Relaxed structures from a DFT study of gaseous Si(NMe2)3(OEt); name: tris(dimethylamino)(ethoxy)silane

They can include metastable forms and fragments. An ion may have rearranged or come apart. Learned potentials proposed many of the starting structures.

The neutral form of Si(NMe2)3(OEt) (8 C, 23 H, 3 N, 1 O and 1 Si atoms, singlet), relaxed in ωB97X-D3(BJ):
36
pbc="F F F"
Si -0.117 -0.177 -0.253
C 1.206 -2.424 -1.07
N 0.813 -1.066 -1.38
C 1.527 -0.486 -2.497
H 2.27 -2.496 -0.764
H 1.068 -3.087 -1.945
H 0.594 -2.826 -0.249
H 1.368 -1.08 -3.417
H 2.621 -0.445 -2.319
H 1.168 0.535 -2.685
C 2.262 0.396 1.045
N 0.824 0.24 1.123
C 0.257 0.782 2.341
H 2.569 1.46 1.064
H 2.762 -0.106 1.895
H 2.644 -0.05 0.116
H -0.833 0.643 2.354
H 0.675 0.278 3.234
H 0.464 1.866 2.45
C -1.444 -1.935 1.467
N -1.488 -1.004 0.359
C -2.681 -1.142 -0.456
H -0.493 -1.845 2.008
H -2.267 -1.745 2.183
H -1.544 -2.985 1.126
H -3.593 -0.959 0.143
H -2.665 -0.416 -1.281
H -2.768 -2.156 -0.894
C -0.132 3.347 -0.359
C -1.188 2.265 -0.525
O -0.647 1.108 -1.142
H 0.299 3.615 -1.337
H -0.568 4.254 0.089
H 0.685 2.996 0.29
H -1.637 2.012 0.453
H -2.009 2.631 -1.166

The cation of Si(NMe2)3(OEt) (8 C, 23 H, 3 N, 1 O and 1 Si atoms, charge +1, doublet), relaxed in ωB97X-D3(BJ):
36
pbc="F F F"
Si -0.214 0.139 0.034
C 1.235 -2.217 -0.314
N 0.654 -1.022 -0.903
C 0.546 -1.056 -2.355
H 2.252 -2.373 -0.713
H 0.637 -3.112 -0.567
H 1.296 -2.124 0.777
H -0.055 -1.923 -2.684
H 1.551 -1.155 -2.798
H 0.086 -0.132 -2.726
C 1.927 0.444 1.752
N 0.486 0.387 1.535
C -0.309 0.902 2.647
H 2.259 1.477 1.959
H 2.218 -0.186 2.61
H 2.469 0.087 0.865
H -1.383 0.864 2.408
H -0.141 0.301 3.557
H -0.051 1.95 2.876
C -1.788 -1.917 1.117
N -1.7 -0.808 0.189
C -2.719 -0.777 -0.845
H -1.003 -1.842 1.879
H -2.776 -1.903 1.607
H -1.695 -2.879 0.583
H -3.714 -0.741 -0.369
H -2.589 0.105 -1.481
H -2.673 -1.696 -1.456
C 1.355 2.674 -1.473
C -0.012 2.697 -0.818
O -0.645 1.402 -0.871
H 1.285 2.355 -2.524
H 1.801 3.68 -1.452
H 2.042 1.993 -0.944
H 0.057 3.018 0.234
H -0.691 3.389 -1.337
